Relaxed point defects in Ba3Ga2O6 (I4/mmm)

Each is one defect in a periodic cell, named by the atoms that it adds and removes. Nearby atoms may have rearranged, and its site needn't be the most stable one. Unless it was free, the lattice is the bulk crystal's, which may come from another functional.

One O vacancy (Ba27Ga18O53, charge +2), loosely relaxed in r2SCAN:
98
Lattice="11.8848 0 0 0 11.8848 0 5.9424 5.9424 10.8251" pbc="T T T"
O 7.73 1.977 1.849
O 1.826 3.701 1.819
O 10.074 3.653 1.808
O 5.943 7.924 1.84
O 10.058 12.142 1.821
O 1.813 12.19 1.81
O 4.156 1.988 1.851
O 5.949 4.129 1.904
O 3.804 5.924 1.903
O 8.098 5.921 1.894
O 11.878 5.853 1.85
O 1.878 7.915 1.941
O 10.007 7.937 1.94
O 3.792 9.926 1.895
O 8.08 9.925 1.903
O 11.893 9.996 1.852
O 5.938 11.721 1.904
Ga 2.313 1.997 2.323
Ga 5.944 1.985 2.34
Ga 9.573 1.964 2.325
Ga 1.917 6.011 2.293
Ga 5.94 5.981 2.273
Ga 9.972 6.034 2.292
Ga 1.915 9.821 2.292
Ga 9.968 9.843 2.293
Ga 5.944 9.869 2.274
Ba 11.882 3.922 3.962
Ba 3.988 4.04 4.011
Ba 7.905 4.037 4.004
Ba 3.922 7.925 3.98
Ba 7.964 7.926 3.979
Ba 3.981 11.813 4.003
Ba 7.898 11.81 4.012
Ba 11.891 11.927 3.965
O 5.948 6.038 4.137
Ba 11.884 7.926 4.055
O 5.938 9.811 4.137
O 9.973 5.884 4.151
O 13.796 5.881 4.153
O 9.973 9.97 4.154
O 13.799 9.966 4.151
O 5.944 13.868 4.189
O 9.814 13.858 4.175
O 13.957 13.876 4.173
O 11.881 3.929 6.675
O 3.983 3.981 6.664
O 7.907 3.979 6.662
O 3.923 7.919 6.653
O 7.962 7.925 6.653
O 11.886 7.924 6.699
O 3.982 11.869 6.662
O 7.902 11.864 6.664
O 11.889 11.916 6.676
Ba 9.925 5.932 6.9
Ba 13.843 5.927 6.899
Ba 5.946 5.966 6.883
Ba 5.939 9.879 6.883
Ba 9.925 9.92 6.9
Ba 13.849 9.918 6.899
Ba 5.944 13.868 6.889
Ba 9.89 13.862 6.887
Ba 13.88 13.868 6.887
Ga 7.958 7.924 8.529
Ga 15.811 7.923 8.529
Ga 7.924 11.88 8.535
Ga 15.848 11.88 8.535
Ga 7.924 15.852 8.535
Ga 15.847 15.852 8.535
Ga 11.886 7.924 8.573
Ga 11.889 11.907 8.554
Ga 11.884 15.825 8.553
O 11.884 5.912 8.947
O 7.942 5.956 8.905
O 15.825 5.953 8.908
O 5.942 7.923 8.877
O 7.943 9.892 8.908
O 11.888 9.936 8.948
O 15.828 9.892 8.905
O 9.89 11.898 8.931
O 13.884 11.899 8.934
O 7.904 13.865 8.914
O 15.866 13.867 8.915
O 9.887 15.834 8.933
O 13.88 15.832 8.93
O 9.93 7.925 8.958
O 13.841 7.922 8.958
O 5.943 11.858 8.953
O 11.885 13.866 8.984
O 5.944 15.875 8.952
Ba 5.942 5.963 10.717
Ba 5.944 9.885 10.717
Ba 9.907 9.936 10.806
Ba 13.873 9.929 10.808
Ba 5.943 13.868 10.777
Ba 9.859 13.865 10.805
Ba 13.91 13.867 10.805
Ba 9.898 17.802 10.808
Ba 13.863 17.797 10.806

One Ba vacancy (Ba26Ga18O54, charge -2), relaxed in r2SCAN:
98
Lattice="11.8848 0 0 0 11.8848 0 5.9424 5.9424 10.8251" pbc="T T T"
Ba 3.974 0.003 0.002
Ba 3.945 3.941 0.027
Ba 7.947 3.942 0.026
Ba 11.884 3.973 0.002
Ba 0.002 7.912 0.003
Ba 3.943 7.942 0.027
Ba 7.946 7.946 0.028
Ba 7.914 11.884 0.003
Ba 11.887 11.885 0.025
O 11.885 2.013 1.821
O 11.893 9.871 1.822
O 2.014 11.889 1.821
O 9.875 11.881 1.822
O 3.971 1.972 1.892
O 7.92 1.966 1.892
O 1.969 3.975 1.89
O 5.949 3.963 1.887
O 9.916 3.968 1.893
O 3.972 5.939 1.889
O 7.924 5.945 1.885
O 11.879 5.942 1.888
O 1.971 7.905 1.89
O 5.942 7.922 1.889
O 9.917 7.924 1.892
O 3.965 9.917 1.891
O 7.91 9.917 1.892
O 5.941 11.886 1.887
Ga 1.887 1.889 2.333
Ga 9.997 1.888 2.334
Ga 5.943 1.962 2.282
Ga 1.961 5.942 2.281
Ga 5.944 5.942 2.279
Ga 9.923 5.943 2.282
Ga 5.942 9.924 2.282
Ga 1.891 10.002 2.334
Ga 9.999 9.994 2.334
Ba 11.884 3.901 3.943
Ba 3.957 3.952 3.913
Ba 7.934 3.955 3.913
Ba 3.95 7.932 3.912
Ba 7.935 7.936 3.914
Ba 11.89 7.983 3.942
Ba 3.904 11.889 3.942
Ba 7.986 11.88 3.942
O 5.946 5.945 4.156
O 9.917 5.946 4.161
O 13.854 5.939 4.161
O 9.834 9.83 4.167
O 13.943 9.83 4.167
O 5.939 9.918 4.16
O 5.947 13.852 4.161
O 9.831 13.937 4.168
O 13.939 13.943 4.166
O 3.962 3.961 6.653
O 7.93 3.959 6.654
O 11.887 3.952 6.673
O 3.964 7.924 6.653
O 7.926 7.926 6.654
O 11.888 7.935 6.674
O 3.952 11.886 6.674
O 7.937 11.886 6.673
Ba 9.956 9.952 6.821
Ba 13.819 9.953 6.822
O 11.888 11.884 6.799
Ba 9.96 13.815 6.822
Ba 13.817 13.817 6.821
Ba 5.948 5.94 6.872
Ba 9.91 5.944 6.868
Ba 13.863 5.944 6.867
Ba 5.946 9.91 6.868
Ba 5.944 13.863 6.868
Ga 7.934 7.932 8.526
Ga 11.889 7.935 8.549
Ga 15.842 7.931 8.526
Ga 7.938 11.885 8.548
Ga 15.839 11.887 8.549
Ga 7.934 15.839 8.526
Ga 11.888 15.837 8.548
Ga 15.843 15.839 8.526
Ga 11.888 11.885 8.635
O 7.928 5.944 8.916
O 11.887 5.943 8.915
O 15.848 5.942 8.916
O 5.944 7.926 8.915
O 9.906 7.924 8.916
O 13.871 7.922 8.918
O 7.925 9.902 8.918
O 15.849 9.903 8.915
O 5.945 11.885 8.914
O 7.926 13.867 8.916
O 15.85 13.869 8.919
O 5.946 15.845 8.917
O 9.904 15.847 8.918
O 13.871 15.848 8.916
O 11.889 9.889 8.991
O 9.892 11.884 8.991
O 13.884 11.887 8.991
O 11.889 13.882 8.991

One Ga vacancy (Ba27Ga17O54, charge -3), relaxed in r2SCAN:
98
Lattice="11.8848 0 0 0 11.8848 0 5.9424 5.9424 10.8251" pbc="T T T"
O 3.956 1.976 1.897
O 7.927 1.976 1.897
O 11.884 1.985 1.88
O 1.974 3.957 1.897
O 5.942 3.961 1.9
O 9.909 3.957 1.897
O 3.959 5.943 1.9
O 7.924 5.943 1.899
O 11.884 5.943 1.86
O 1.975 7.928 1.896
O 5.942 7.925 1.899
O 9.909 7.929 1.898
O 3.956 9.91 1.897
O 7.927 9.911 1.897
O 11.884 9.9 1.879
O 1.984 11.885 1.88
O 5.941 11.885 1.86
O 9.899 11.885 1.88
Ga 1.981 1.983 2.287
Ga 5.941 1.977 2.259
Ga 9.901 1.983 2.287
Ga 1.976 5.942 2.259
Ga 5.941 5.943 2.276
Ga 9.906 5.943 2.258
Ga 1.981 9.902 2.287
Ga 5.941 9.908 2.258
Ga 9.901 9.903 2.287
Ba 3.954 3.955 3.941
Ba 7.93 3.954 3.942
Ba 3.954 7.93 3.942
Ba 7.929 7.931 3.941
Ba 11.884 11.884 3.935
Ba 11.882 3.953 3.969
Ba 11.883 7.933 3.97
Ba 3.951 11.886 3.969
Ba 7.931 11.885 3.97
O 5.942 5.942 4.147
O 9.912 5.943 4.133
O 13.855 5.942 4.134
O 5.941 9.914 4.134
O 5.942 13.857 4.134
O 9.896 9.897 4.161
O 13.873 9.896 4.16
O 9.896 13.873 4.161
O 13.872 13.874 4.161
O 11.884 11.885 6.458
O 3.984 3.983 6.6
O 7.902 3.982 6.601
O 3.984 7.901 6.601
O 7.902 7.9 6.6
O 11.885 4.025 6.666
O 11.886 7.858 6.666
O 4.027 11.884 6.666
O 7.859 11.885 6.666
Ba 5.943 5.942 6.858
Ba 9.865 5.941 6.85
Ba 13.906 5.942 6.851
Ba 5.943 9.863 6.851
Ba 5.943 13.905 6.851
Ba 10.035 10.034 7.059
Ba 13.734 10.037 7.058
Ba 10.035 13.735 7.059
Ba 13.734 13.732 7.059
Ga 7.907 7.907 8.493
Ga 15.863 7.907 8.493
Ga 7.908 15.862 8.494
Ga 15.863 15.862 8.494
Ga 11.885 7.823 8.558
Ga 7.824 11.884 8.557
Ga 15.945 11.885 8.558
Ga 11.885 15.945 8.558
O 7.877 5.942 8.904
O 15.894 5.942 8.905
O 5.942 7.876 8.905
O 9.815 7.852 8.89
O 13.955 7.852 8.89
O 7.852 9.815 8.89
O 15.917 9.815 8.89
O 7.853 13.954 8.891
O 15.917 13.955 8.891
O 5.943 15.893 8.905
O 9.816 15.917 8.892
O 13.955 15.917 8.891
O 11.885 5.942 9.005
O 5.942 11.885 9.005
O 11.884 9.569 9.115
O 9.571 11.884 9.113
O 14.199 11.885 9.115
O 11.885 14.198 9.113
Ba 5.943 5.942 10.779
Ba 9.863 5.943 10.805
Ba 13.906 5.943 10.805
Ba 5.941 9.864 10.805
Ba 9.917 9.918 10.762
Ba 13.85 9.917 10.763
Ba 5.942 13.905 10.805
Ba 9.917 13.85 10.762
Ba 13.852 13.852 10.763

One Ga vacancy (Ba27Ga17O54, charge -2, atomic moments summing to 0.9 μB), relaxed in r2SCAN:
98
Lattice="11.8848 0 0 0 11.8848 0 5.9424 5.9424 10.8251" pbc="T T T"
Ba 11.883 3.923 0.006
Ba 11.885 7.962 0.007
Ba 3.922 11.885 0.006
Ba 7.962 11.886 0.006
Ba 11.884 11.885 0.014
O 3.955 1.975 1.9
O 7.927 1.977 1.897
O 11.884 1.985 1.889
O 1.974 3.957 1.899
O 5.942 3.961 1.895
O 9.908 3.957 1.898
O 3.96 5.942 1.896
O 7.925 5.944 1.894
O 11.884 5.943 1.863
O 1.975 7.928 1.898
O 5.943 7.926 1.894
O 9.91 7.929 1.901
O 3.956 9.91 1.898
O 7.928 9.911 1.9
O 11.885 9.901 1.888
O 1.983 11.885 1.89
O 5.942 11.886 1.863
O 9.899 11.885 1.888
Ga 1.983 1.984 2.297
Ga 5.941 1.98 2.264
Ga 9.899 1.985 2.295
Ga 1.978 5.942 2.264
Ga 5.941 5.943 2.274
Ga 9.904 5.943 2.264
Ga 1.984 9.9 2.296
Ga 5.941 9.906 2.264
Ga 9.9 9.901 2.295
Ba 3.95 3.95 3.936
Ba 7.931 3.954 3.936
Ba 3.951 7.934 3.936
Ba 7.93 7.932 3.937
Ba 11.88 11.884 3.947
Ba 11.884 3.951 3.974
Ba 11.885 7.936 3.974
Ba 3.948 11.886 3.974
Ba 7.937 11.885 3.974
O 5.941 5.942 4.143
O 9.913 5.943 4.137
O 13.856 5.943 4.137
O 5.942 9.916 4.136
O 5.943 13.857 4.136
O 9.896 9.895 4.167
O 13.872 9.898 4.168
O 9.896 13.876 4.167
O 13.87 13.872 4.169
O 11.89 11.885 6.472
O 3.988 3.988 6.593
O 7.9 3.983 6.593
O 3.985 7.897 6.592
O 7.898 7.897 6.593
O 11.883 4.029 6.663
O 11.886 7.852 6.663
O 4.032 11.883 6.664
O 7.851 11.885 6.662
Ba 5.945 5.942 6.816
Ba 9.866 5.942 6.824
Ba 13.903 5.94 6.823
Ba 5.942 9.863 6.824
Ba 5.941 13.905 6.824
Ba 10.038 10.038 7.042
Ba 13.734 10.034 7.038
Ba 10.035 13.729 7.035
Ba 13.736 13.734 7.046
Ga 11.89 7.805 8.547
Ga 7.906 7.906 8.477
Ga 15.859 7.91 8.477
Ga 7.807 11.889 8.547
Ga 15.964 11.88 8.548
Ga 7.911 15.858 8.478
Ga 15.863 15.864 8.478
Ga 11.881 15.962 8.548
O 7.858 5.941 8.901
O 15.912 5.944 8.902
O 9.802 7.835 8.886
O 13.964 7.842 8.886
O 5.941 7.858 8.901
O 7.835 9.802 8.886
O 15.926 9.805 8.887
O 7.842 13.963 8.887
O 15.935 13.968 8.889
O 5.944 15.912 8.902
O 9.806 15.925 8.887
O 13.968 15.934 8.888
O 11.884 5.942 9.011
O 5.943 11.885 9.011
O 11.877 9.542 9.117
O 9.544 11.877 9.117
O 14.227 11.892 9.117
O 11.891 14.224 9.115
Ba 9.911 9.91 10.782
Ba 13.853 9.914 10.78
Ba 9.914 13.855 10.78
Ba 13.858 13.859 10.78

One interstitial O atom (Ba27Ga18O55, charge -2), loosely relaxed in r2SCAN:
100
Lattice="11.8848 0 0 0 11.8848 0 5.9424 5.9424 10.8251" pbc="T T T"
O 3.959 1.996 1.899
O 7.895 2.001 1.904
O 11.912 2 1.904
O 1.998 3.957 1.898
O 5.922 3.957 1.896
O 9.903 3.957 1.858
O 3.959 5.918 1.897
O 7.896 5.913 1.902
O 11.91 5.915 1.901
O 9.902 7.805 1.922
O 2.002 7.891 1.901
O 5.918 7.889 1.902
O 3.963 9.898 1.858
O 7.806 9.898 1.922
O 11.997 9.9 1.923
O 2.004 11.905 1.905
O 5.917 11.909 1.904
O 9.903 11.995 1.924
Ga 9.904 9.898 1.967
Ga 1.983 1.979 2.29
Ga 5.938 1.98 2.289
Ga 9.902 2.001 2.28
Ga 1.982 5.934 2.288
Ga 5.938 5.933 2.287
Ga 9.902 5.914 2.281
Ga 2.005 9.898 2.28
Ga 5.916 9.898 2.28
Ba 7.945 7.939 3.897
Ba 11.861 7.939 3.897
O 9.902 9.9 3.944
Ba 7.943 11.859 3.897
Ba 11.865 11.862 3.898
Ba 3.962 3.957 3.973
Ba 7.913 3.958 3.954
Ba 11.891 3.956 3.953
Ba 3.959 7.911 3.951
Ba 3.96 11.887 3.954
O 5.924 5.922 4.17
O 9.904 5.891 4.163
O 13.88 5.921 4.172
O 5.896 9.899 4.162
O 13.91 9.899 4.162
O 5.924 13.878 4.172
O 9.902 13.907 4.162
O 13.882 13.878 4.173
O 7.938 7.936 6.645
O 11.869 7.935 6.646
O 7.94 11.862 6.647
O 11.867 11.861 6.647
O 7.969 3.956 6.656
O 11.838 3.957 6.657
O 3.963 7.962 6.656
O 3.962 11.833 6.657
Ba 9.903 9.897 6.844
O 3.961 3.954 6.873
Ba 5.923 5.914 6.919
Ba 9.903 5.946 6.865
Ba 13.885 5.916 6.921
Ba 5.949 9.9 6.865
Ba 13.86 9.898 6.866
Ba 5.922 13.879 6.92
Ba 9.905 13.852 6.866
Ba 13.884 13.878 6.921
Ga 7.926 7.922 8.528
Ga 11.882 7.921 8.529
Ga 15.847 7.942 8.538
Ga 7.926 11.877 8.531
Ga 11.882 11.876 8.531
Ga 15.847 11.854 8.539
Ga 7.947 15.841 8.538
Ga 11.86 15.841 8.54
Ga 15.846 15.841 8.849
O 7.947 5.965 8.914
O 11.861 5.965 8.915
O 15.846 6.05 8.894
O 5.969 7.943 8.914
O 9.903 7.938 8.92
O 13.838 7.942 8.915
O 7.942 9.899 8.921
O 11.866 9.898 8.921
O 5.969 11.856 8.915
O 9.904 11.86 8.92
O 13.838 11.855 8.916
O 15.845 13.746 8.892
O 7.947 13.832 8.916
O 11.86 13.833 8.916
O 6.056 15.841 8.894
O 13.752 15.841 8.894
O 15.846 9.898 8.961
O 9.903 15.841 8.961
Ba 9.905 5.965 10.823
Ba 5.967 9.901 10.822
Ba 9.905 9.899 10.822
Ba 13.838 9.9 10.822
Ba 9.904 13.834 10.821
Ba 13.899 13.897 10.821
Ba 17.791 13.898 10.82
O 15.845 15.841 10.821
Ba 13.899 17.789 10.822
Ba 17.792 17.789 10.821

One interstitial Ga atom (Ba27Ga19O54, charge +3), loosely relaxed in r2SCAN:
100
Lattice="11.8848 0 0 0 11.8848 0 5.9424 5.9424 10.8251" pbc="T T T"
O 1.94 3.895 1.834
O 5.983 3.895 1.834
O 3.961 5.853 1.835
O 2.068 7.926 1.816
O 5.854 7.925 1.819
O 3.961 9.997 1.839
O 1.94 11.955 1.835
O 5.982 11.955 1.834
O 3.961 1.982 1.91
O 8.076 1.982 1.863
O 11.73 1.983 1.863
O 7.879 5.963 1.898
O 11.929 5.961 1.897
O 9.905 7.925 1.881
O 7.879 9.887 1.897
O 11.93 9.889 1.897
O 9.903 4.158 2.101
O 9.904 11.692 2.1
Ga 2.029 5.865 2.207
Ga 5.893 5.865 2.207
Ga 2.027 9.987 2.21
Ga 5.894 9.987 2.208
Ga 2.005 1.984 2.26
Ga 5.918 1.982 2.262
Ga 9.903 6.04 2.316
Ga 9.905 9.811 2.316
Ga 9.903 1.984 2.369
Ba 7.593 7.927 3.719
Ba 12.219 7.926 3.716
Ba 3.962 3.94 3.947
Ba 7.901 3.96 3.949
Ba 11.907 3.959 3.946
Ba 3.957 7.925 3.868
Ba 7.902 11.889 3.948
Ba 11.907 11.89 3.947
Ba 3.962 11.911 3.951
O 5.885 5.889 4.09
O 13.922 5.889 4.09
O 5.885 9.96 4.091
O 13.922 9.963 4.092
O 6.008 13.867 4.128
O 13.801 13.868 4.127
O 9.904 13.868 4.233
O 9.904 6.358 4.323
O 9.904 9.489 4.324
Ga 9.904 7.923 5.395
O 8.341 7.922 6.468
O 11.466 7.923 6.47
O 3.964 7.922 6.557
O 7.869 3.902 6.698
O 11.937 3.901 6.696
O 3.962 4.03 6.666
O 3.962 11.817 6.666
O 7.871 11.944 6.7
O 11.937 11.945 6.697
Ba 5.947 5.921 6.841
Ba 13.864 5.919 6.839
Ba 5.946 9.926 6.842
Ba 13.864 9.928 6.839
Ba 5.918 13.865 6.845
Ba 13.891 13.865 6.844
Ba 9.903 13.868 6.929
Ba 9.902 5.606 7.065
Ba 9.901 10.238 7.068
Ga 15.849 7.922 8.42
Ga 8.025 7.921 8.474
Ga 11.788 7.922 8.476
Ga 15.847 11.912 8.532
Ga 15.846 15.82 8.532
Ga 7.841 11.932 8.583
Ga 11.967 11.932 8.58
Ga 7.84 15.801 8.581
Ga 11.966 15.799 8.579
O 6.146 7.923 8.691
O 13.668 7.923 8.687
O 7.947 5.895 8.894
O 11.863 5.895 8.894
O 15.846 6.099 8.927
O 9.906 7.924 8.913
O 15.847 9.745 8.925
O 7.945 9.952 8.897
O 11.864 9.952 8.895
O 15.846 13.866 8.883
O 5.872 11.845 8.96
O 13.937 11.844 8.96
O 9.904 11.971 8.975
O 7.833 13.867 8.956
O 11.976 13.866 8.956
O 9.904 15.761 8.976
O 5.872 15.889 8.959
O 13.934 15.888 8.956
Ba 9.902 5.958 10.806
Ba 13.901 5.973 10.808
Ba 17.794 5.976 10.807
Ba 9.904 9.89 10.807
Ba 13.899 9.873 10.807
Ba 17.792 9.87 10.806
Ba 9.904 13.866 10.81
Ba 13.875 13.869 10.818
Ba 17.817 13.87 10.817

One interstitial Ga atom (Ba27Ga19O54, charge +1), loosely relaxed in r2SCAN:
100
Lattice="11.8848 0 0 0 11.8848 0 5.9424 5.9424 10.8251" pbc="T T T"
O 9.903 7.684 1.446
O 9.904 4.006 1.786
O 3.958 5.927 1.822
O 3.96 1.933 1.949
O 7.929 2.014 1.909
O 11.878 2.012 1.906
O 2.026 3.917 1.933
O 5.893 3.917 1.932
O 7.795 5.92 1.91
O 12.011 5.921 1.907
O 7.921 9.842 1.858
O 11.883 9.846 1.861
O 3.962 9.975 1.889
O 1.941 11.899 1.895
O 5.983 11.9 1.896
O 9.902 12.001 1.902
O 2.072 7.959 1.998
O 5.85 7.955 2
Ga 9.9 5.89 2.152
Ga 9.904 10.138 2.221
Ga 1.983 1.975 2.311
Ga 5.937 1.975 2.309
Ga 9.903 2.046 2.277
Ga 2.05 5.886 2.324
Ga 5.869 5.887 2.325
Ga 5.927 9.95 2.306
Ga 1.994 9.951 2.306
Ba 7.91 3.991 3.947
Ba 11.896 3.986 3.946
Ba 7.919 7.924 3.873
Ba 11.89 7.927 3.874
Ba 3.961 3.908 4.013
O 9.907 6.007 4.021
Ba 3.958 7.958 3.972
Ba 3.966 11.907 3.999
Ba 7.913 11.931 3.969
Ba 11.888 11.934 3.971
O 9.903 9.869 4.052
O 9.901 13.953 4.145
O 5.873 5.919 4.19
O 13.93 5.919 4.189
O 5.953 9.964 4.178
O 13.855 9.972 4.178
O 13.846 13.849 4.198
O 5.963 13.854 4.196
O 7.909 4.023 6.635
O 11.899 4.027 6.636
O 7.904 7.908 6.62
O 11.898 7.906 6.62
O 7.992 11.864 6.629
O 11.814 11.86 6.628
O 3.963 8.014 6.674
O 3.956 3.93 6.765
Ba 5.953 5.992 6.848
Ba 9.901 5.961 6.819
Ba 13.855 5.997 6.847
Ba 9.903 9.854 6.803
O 3.958 11.943 6.803
Ba 9.906 13.901 6.842
Ba 5.961 9.933 6.87
Ba 13.844 9.926 6.871
Ba 5.943 13.864 6.947
Ba 13.859 13.867 6.948
Ga 7.926 7.917 8.506
Ga 11.881 7.917 8.507
Ga 15.845 7.99 8.541
Ga 7.993 11.827 8.494
Ga 11.808 11.828 8.493
Ga 7.937 15.893 8.507
Ga 11.867 15.892 8.507
Ga 15.844 16.09 8.595
Ga 15.844 11.824 8.671
O 8.012 13.91 8.82
O 11.792 13.9 8.818
O 7.879 5.952 8.924
O 11.926 5.956 8.92
O 15.843 6.065 8.919
O 9.902 7.872 8.868
O 5.938 7.956 8.908
O 13.869 7.959 8.909
O 7.973 9.857 8.886
O 11.829 9.857 8.888
O 6.077 11.863 8.912
O 13.73 11.859 8.907
O 5.932 15.787 8.949
O 9.906 15.919 8.927
O 15.847 9.945 9.036
O 9.899 11.873 9
O 13.867 15.784 8.959
O 15.843 13.596 9.397
Ba 5.944 5.949 10.821
Ba 9.906 5.971 10.82
Ba 13.858 5.954 10.821
Ba 9.905 9.847 10.824
Ba 6.009 9.87 10.822
Ba 13.796 9.872 10.821
Ba 6.418 13.643 10.822
Ba 13.385 13.635 10.82
Ba 9.904 13.923 10.822
Ga 15.841 14.896 10.817

O in place of one Ba atom (Ba26Ga18O55, charge -4), loosely relaxed in r2SCAN:
99
Lattice="11.8848 0 0 0 11.8848 0 5.9424 5.9424 10.8251" pbc="T T T"
O 7.911 1.962 1.831
O 1.962 7.911 1.83
Ga 1.834 1.835 1.916
O 4.099 1.945 1.887
O 5.96 3.986 1.896
O 9.856 3.975 1.913
O 1.944 4.095 1.89
O 3.982 5.961 1.898
O 7.911 5.952 1.887
O 11.818 5.975 1.876
O 5.954 7.905 1.885
O 9.854 7.912 1.899
O 3.977 9.854 1.911
O 7.913 9.851 1.899
O 5.976 11.816 1.875
O 11.755 2.003 2.005
O 2.004 11.755 2.005
O 11.834 9.81 2.067
O 9.808 11.834 2.067
Ga 5.966 1.939 2.25
Ga 9.88 1.921 2.293
Ga 5.928 5.928 2.284
Ga 9.889 5.934 2.281
Ga 1.94 5.964 2.25
Ga 1.92 9.879 2.292
Ga 5.935 9.888 2.278
Ga 9.898 9.898 2.335
Ba 3.893 3.89 3.83
Ba 7.906 3.948 3.944
Ba 11.899 3.915 3.885
Ba 3.944 7.909 3.942
Ba 3.921 11.895 3.884
Ba 11.887 11.89 3.891
O 13.853 13.847 3.916
Ba 7.909 7.903 3.969
Ba 11.849 7.895 3.98
Ba 7.894 11.848 3.981
O 13.838 5.984 4.14
O 5.985 13.84 4.14
O 9.864 5.946 4.174
O 5.947 5.95 4.169
O 9.829 9.829 4.232
O 13.871 9.821 4.183
O 5.948 9.856 4.171
O 9.818 13.872 4.183
O 3.883 3.881 6.584
O 7.935 3.878 6.631
O 11.891 3.919 6.646
O 3.882 7.928 6.63
O 3.923 11.89 6.646
O 11.889 11.883 6.648
O 11.93 7.898 6.677
O 7.9 11.926 6.679
Ba 13.843 5.907 6.838
Ba 5.912 13.842 6.838
Ba 13.842 13.842 6.849
Ba 5.941 5.931 6.926
Ba 9.866 5.958 6.935
O 7.904 7.902 6.901
Ba 5.959 9.865 6.933
Ba 13.858 9.891 6.872
Ba 9.896 13.852 6.872
Ba 9.829 9.824 6.984
Ga 15.823 7.861 8.521
Ga 11.873 11.871 8.534
Ga 15.834 11.876 8.539
Ga 7.864 15.82 8.521
Ga 11.88 15.83 8.54
Ga 15.842 15.838 8.481
Ga 11.909 7.88 8.567
Ga 7.883 11.905 8.569
O 7.948 5.811 8.81
O 15.75 5.89 8.752
O 5.814 7.942 8.809
O 5.893 15.749 8.752
O 11.921 5.874 8.941
Ga 7.777 7.775 8.903
O 10.042 7.886 8.93
O 11.903 9.928 8.919
O 15.802 9.915 8.905
O 7.887 10.036 8.928
O 5.877 11.916 8.945
O 9.926 11.9 8.918
O 13.855 11.891 8.931
O 11.896 13.847 8.933
O 15.796 13.855 8.916
O 9.922 15.797 8.905
O 13.856 15.792 8.918
O 13.854 7.907 8.984
O 7.908 13.853 8.984
O 7.95 7.944 10.822
Ba 9.835 9.835 10.821
Ba 17.822 9.78 10.821
Ba 13.858 9.901 10.822
Ba 9.907 13.857 10.82
Ba 13.861 13.857 10.82
Ba 17.772 13.984 10.82
Ba 9.783 17.821 10.82
Ba 13.984 17.771 10.82

O in place of one Ga atom (Ba27Ga17O55, charge -1, atomic moments summing to 1.8 μB), loosely relaxed in r2SCAN:
99
Lattice="11.8848 0 0 0 11.8848 0 5.9424 5.9424 10.8251" pbc="T T T"
Ba 11.878 3.925 0.023
Ba 11.89 7.958 0.023
Ba 3.926 11.88 0.023
Ba 7.959 11.892 0.024
Ba 11.884 11.886 0.017
O 3.953 1.969 1.923
O 7.93 1.975 1.91
O 11.885 1.978 1.896
O 1.969 3.953 1.92
O 5.94 3.958 1.904
O 9.911 3.955 1.912
O 3.957 5.942 1.905
O 7.926 5.944 1.903
O 11.884 5.942 1.87
O 1.973 7.93 1.913
O 5.944 7.927 1.905
O 9.916 7.932 1.921
O 3.954 9.91 1.911
O 7.933 9.917 1.921
O 11.884 9.908 1.894
O 1.977 11.886 1.896
O 5.942 11.884 1.87
O 9.907 11.884 1.896
Ga 1.992 1.994 2.307
Ga 5.941 1.977 2.274
Ga 9.889 1.996 2.301
Ga 1.976 5.941 2.275
Ga 5.941 5.942 2.275
Ga 9.905 5.942 2.274
Ga 1.994 9.89 2.303
Ga 5.941 9.906 2.273
Ga 9.891 9.891 2.306
Ba 11.885 11.885 3.79
Ba 3.957 3.964 3.938
Ba 7.925 3.953 3.941
Ba 3.956 7.93 3.943
Ba 7.927 7.922 3.936
Ba 11.886 3.945 3.98
Ba 11.883 7.939 3.98
Ba 3.947 11.876 3.981
Ba 7.936 11.892 3.98
O 5.942 5.942 4.145
O 9.916 5.939 4.146
O 13.851 5.945 4.146
O 5.944 9.916 4.144
O 5.939 13.853 4.145
O 9.912 9.916 4.188
O 13.856 9.91 4.18
O 9.913 13.858 4.179
O 13.858 13.854 4.189
O 11.887 11.886 6.325
O 3.987 3.981 6.609
O 7.907 3.98 6.608
O 3.981 7.902 6.608
O 7.898 7.902 6.61
O 11.891 4.021 6.68
O 11.878 7.864 6.679
O 4.018 11.895 6.677
O 7.867 11.873 6.678
Ba 5.942 5.94 6.8
Ba 9.862 5.937 6.826
Ba 13.91 5.949 6.825
Ba 5.928 9.863 6.825
Ba 5.956 13.907 6.826
Ba 9.902 9.894 7.053
Ba 13.809 9.959 7.081
Ba 9.963 13.808 7.083
Ba 13.868 13.875 7.052
O 11.886 11.88 7.699
Ga 7.879 7.88 8.505
Ga 15.868 7.903 8.498
Ga 7.902 15.866 8.499
Ga 15.891 15.888 8.504
Ga 11.887 7.791 8.562
Ga 7.795 11.886 8.561
Ga 15.975 11.881 8.56
Ga 11.883 15.977 8.563
O 7.85 5.935 8.909
O 15.92 5.948 8.91
O 9.786 7.824 8.887
O 13.969 7.838 8.888
O 5.936 7.852 8.91
O 7.826 9.788 8.885
O 15.929 9.804 8.889
O 7.841 13.965 8.891
O 15.944 13.98 8.887
O 5.949 15.918 8.912
O 9.802 15.931 8.889
O 13.984 15.945 8.887
O 11.885 5.942 9.032
O 5.942 11.884 9.028
O 11.87 9.518 9.148
O 9.529 11.869 9.136
O 14.24 11.901 9.134
O 11.899 14.25 9.147
Ba 9.901 9.903 10.804
Ba 13.857 9.914 10.797
Ba 9.915 13.853 10.797
Ba 13.866 13.867 10.805
